Relaxed structures from a DFT study of a free-standing 1.86 nm thick (111) film of Cu (Fm-3m); 9 atomic layers, with 9 H atoms/nm² adsorbed in an ordered layer on the top face

They can include metastable forms, forms that only their symmetry keeps from distorting, and reference structures, such as a clean host or a free molecule. Many lattices were held, and may come from another functional.

A film (18 Cu and 1 H atoms), relaxed in PBEsol:
19
Lattice="3.7926 2.1896 0 -1.2642 2.1896 0 0 0 31.5" pbc="T T F"
Cu -0.008 1.459 7.571
Cu 2.521 1.46 7.569
Cu 1.26 0.73 9.605
Cu 2.524 2.92 9.604
Cu 1.258 2.182 11.657
Cu 2.522 4.372 11.657
Cu -0.007 1.436 13.715
Cu 1.259 3.628 13.717
Cu -0.002 2.868 15.774
Cu 2.525 2.867 15.779
Cu 1.261 2.098 17.842
Cu 2.529 4.291 17.833
Cu -0.011 1.332 19.898
Cu 1.266 3.529 19.898
Cu -0.001 2.778 21.917
Cu 2.524 2.775 21.993
Cu 1.251 2.025 23.987
Cu 2.517 4.215 24.085
H -0.003 1.3 24.95

A film (18 Cu and 1 H atoms), relaxed in PBEsol:
19
Lattice="3.7926 2.1896 0 -1.2642 2.1896 0 0 0 31.5" pbc="T T F"
Cu -0.008 1.455 7.53
Cu 2.521 1.457 7.525
Cu 1.259 0.729 9.564
Cu 2.522 2.919 9.563
Cu 1.255 2.191 11.621
Cu 3.783 2.192 11.617
Cu -0.01 1.465 13.679
Cu 2.521 1.465 13.681
Cu 1.255 0.74 15.74
Cu 2.518 2.93 15.744
Cu 1.245 2.203 17.807
Cu 3.774 2.206 17.801
Cu -0.04 1.482 19.867
Cu 2.501 1.487 19.867
Cu 1.224 0.765 21.897
Cu 2.483 2.949 21.947
Cu 1.214 2.221 24.035
Cu 3.751 2.226 23.977
H 1.216 0.765 24.923

A film (18 Cu and 1 H atoms), relaxed in PBEsol:
19
Lattice="3.7926 2.1896 0 -1.2642 2.1896 0 0 0 31.5" pbc="T T F"
Cu -0.011 1.461 7.543
Cu 2.517 1.461 7.545
Cu 1.257 0.733 9.578
Cu 2.52 2.922 9.58
Cu 1.253 2.191 11.632
Cu 3.783 2.191 11.632
Cu -0.013 1.46 13.692
Cu 2.514 1.459 13.689
Cu 2.508 2.915 15.749
Cu 1.242 0.725 15.754
Cu 1.233 2.179 17.806
Cu 3.758 2.177 17.816
Cu -0.037 1.446 19.873
Cu 2.479 1.439 19.871
Cu 2.484 2.902 21.89
Cu 1.215 0.709 21.964
Cu 3.723 2.157 23.959
Cu 1.196 2.158 24.057
H 2.468 1.433 24.924

A film (18 Cu and 1 H atoms), relaxed in r2SCAN:
19
Lattice="3.7926 2.1896 0 -1.2642 2.1896 0 0 0 31.5" pbc="T T F"
Cu -0.004 1.465 7.495
Cu 2.522 1.464 7.493
Cu 1.26 0.735 9.544
Cu 2.525 2.925 9.542
Cu 1.26 2.195 11.608
Cu 3.789 2.195 11.609
Cu -0.008 1.463 13.682
Cu 2.519 1.462 13.68
Cu 2.517 2.921 15.749
Cu 1.253 0.731 15.753
Cu 1.235 2.18 17.819
Cu 3.76 2.178 17.826
Cu -0.049 1.439 19.891
Cu 2.466 1.431 19.892
Cu 2.468 2.892 21.917
Cu 1.201 0.701 21.999
Cu 3.72 2.155 23.996
Cu 1.193 2.156 24.101
H 2.467 1.432 24.956
